Relaxed structures from a DFT study of a free-standing (-101) film of 8 cation layers cut from monoclinic (P21/c) HfO2; with 3 × (O added as a peroxide) on each face per 35 Å² cell

They can include metastable forms, forms that only their symmetry keeps from distorting, and reference structures, such as a clean host or a free molecule. Many lattices were held, and may come from another functional. Learned potentials proposed many of the starting structures, and made any amorphous part.

A film (16 Hf and 38 O atoms), relaxed in r2SCAN+rVV10:
54
Lattice="5.1829 0 0 0 6.6928 0 0 0 31.8" pbc="T T F"
O 2.472 3.829 6.985
O 3.522 0.97 7.903
O 1.766 4.736 7.924
Hf 2.177 2.694 8.59
O 1.175 0.868 8.91
O 4.353 4.801 9.033
Hf 2.668 6.136 9.223
O 3.699 1.445 9.307
O 3.321 4.095 9.85
O 0.9 3.048 10.122
Hf 0.227 1.111 10.717
O 1.284 5.852 10.825
O 3.892 6.306 11.092
Hf 4.985 4.373 11.187
O 4.254 2.451 11.787
O 1.701 1.312 12.086
Hf 2.396 6.082 12.676
O 1.322 4.118 12.781
O 3.852 4.588 13.063
Hf 2.807 2.626 13.204
O 3.468 0.695 13.828
O 0.862 6.277 14.02
Hf 0.216 4.352 14.635
O 1.257 2.383 14.784
O 3.93 2.854 15.036
Hf 4.977 0.882 15.188
O 4.335 5.642 15.819
O 1.743 4.548 15.981
Hf 2.386 2.614 16.611
O 1.339 0.643 16.763
O 3.849 1.113 17.016
Hf 2.808 5.838 17.164
O 3.455 3.912 17.778
O 0.878 2.802 17.972
Hf 0.216 0.871 18.595
O 1.262 5.602 18.736
O 3.914 6.071 19.019
Hf 4.988 4.107 19.123
O 4.293 2.185 19.713
O 1.663 1.045 20.013
Hf 2.394 5.817 20.613
O 1.302 3.884 20.707
O 3.877 4.338 20.975
Hf 2.819 2.386 21.082
O 3.493 0.448 21.677
O 0.73 6.094 21.949
O 1.108 2.051 22.492
Hf 0.078 4.053 22.576
O 1.764 5.388 22.766
O 3.767 2.629 22.889
Hf 4.77 0.802 23.21
O 0.931 2.524 23.896
O 4.359 5.452 23.876
O 5.064 6.359 24.815

A film (16 Hf and 38 O atoms), relaxed in r2SCAN+rVV10:
54
Lattice="5.1829 0 0 0 6.6928 0 0 0 31.3" pbc="T T F"
O 2.764 4.617 6.99
O 1.572 1.373 7.053
O 1.408 4.708 7.63
O 4.227 0.388 8.001
Hf 2.282 2.894 8.215
O 1.548 0.874 8.453
O 4.063 1.733 8.564
Hf 2.767 5.878 8.743
O 3.502 4.086 9.41
O 0.926 3.042 9.674
Hf 0.161 1.093 10.139
O 1.218 5.824 10.279
O 3.854 6.314 10.587
Hf 4.964 4.322 10.786
O 4.309 2.37 11.378
O 1.684 1.28 11.538
Hf 2.342 6.071 12.165
O 1.316 4.099 12.321
O 3.816 4.558 12.572
Hf 2.767 2.575 12.697
O 3.382 0.646 13.367
O 0.788 6.254 13.492
Hf 0.179 4.321 14.154
O 1.218 2.351 14.284
O 3.893 2.82 14.538
Hf 4.935 0.853 14.686
O 4.314 5.611 15.341
O 1.717 4.523 15.476
Hf 2.35 2.583 16.109
O 1.299 0.613 16.258
O 3.808 1.085 16.521
Hf 2.77 5.811 16.668
O 3.411 3.882 17.285
O 0.835 2.775 17.463
Hf 0.178 0.842 18.094
O 1.225 5.574 18.235
O 3.879 6.042 18.521
Hf 4.951 4.078 18.622
O 4.261 2.157 19.215
O 1.629 1.018 19.508
Hf 2.358 5.789 20.112
O 1.265 3.856 20.205
O 3.84 4.309 20.475
Hf 2.783 2.358 20.581
O 3.456 0.421 21.176
O 0.693 6.066 21.448
O 1.072 2.022 21.989
Hf 0.041 4.025 22.075
O 1.727 5.36 22.265
O 3.73 2.601 22.388
Hf 4.733 0.774 22.708
O 0.895 2.496 23.393
O 4.32 5.424 23.373
O 5.028 6.329 24.31

A film (16 Hf and 38 O atoms), relaxed in r2SCAN+rVV10:
54
Lattice="5.1829 0 0 0 6.6928 0 0 0 30.8" pbc="T T F"
O 2.782 4.623 6.993
O 1.6 1.375 7.056
O 1.426 4.713 7.634
O 4.252 0.393 8.01
Hf 2.302 2.899 8.218
O 1.571 0.88 8.457
O 4.086 1.742 8.564
Hf 2.786 5.883 8.746
O 3.523 4.09 9.411
O 0.946 3.047 9.678
Hf 0.179 1.098 10.141
O 1.237 5.828 10.281
O 3.872 6.319 10.592
Hf 4.983 4.326 10.789
O 4.327 2.373 11.382
O 1.703 1.284 11.539
Hf 2.358 6.076 12.168
O 1.335 4.103 12.322
O 3.834 4.561 12.574
Hf 2.783 2.579 12.701
O 3.394 0.649 13.376
O 0.799 6.259 13.489
Hf 0.195 4.323 14.152
O 1.23 2.354 14.282
O 3.906 2.824 14.543
Hf 4.953 0.859 14.69
O 4.341 5.61 15.348
O 1.749 4.529 15.456
Hf 2.361 2.588 16.113
O 1.315 0.623 16.259
O 3.821 1.092 16.521
Hf 2.786 5.817 16.652
O 3.389 3.88 17.315
O 0.8 2.799 17.424
Hf 0.191 0.869 18.101
O 1.242 5.579 18.228
O 3.925 6.038 18.482
Hf 4.949 4.065 18.635
O 4.297 2.163 19.267
O 1.737 1.077 19.415
Hf 2.388 5.815 20.015
O 1.279 3.824 20.213
O 3.824 4.313 20.52
Hf 2.769 2.352 20.657
O 3.529 0.403 21.128
O 0.921 6.056 21.384
Hf 0.189 4.262 22.056
O 1.483 1.719 22.233
O 4.149 2.575 22.349
Hf 4.888 0.555 22.584
O 1.643 3.06 22.807
O 4.016 5.433 23.171
O 4.171 2.07 23.747
O 0.191 5.524 23.807
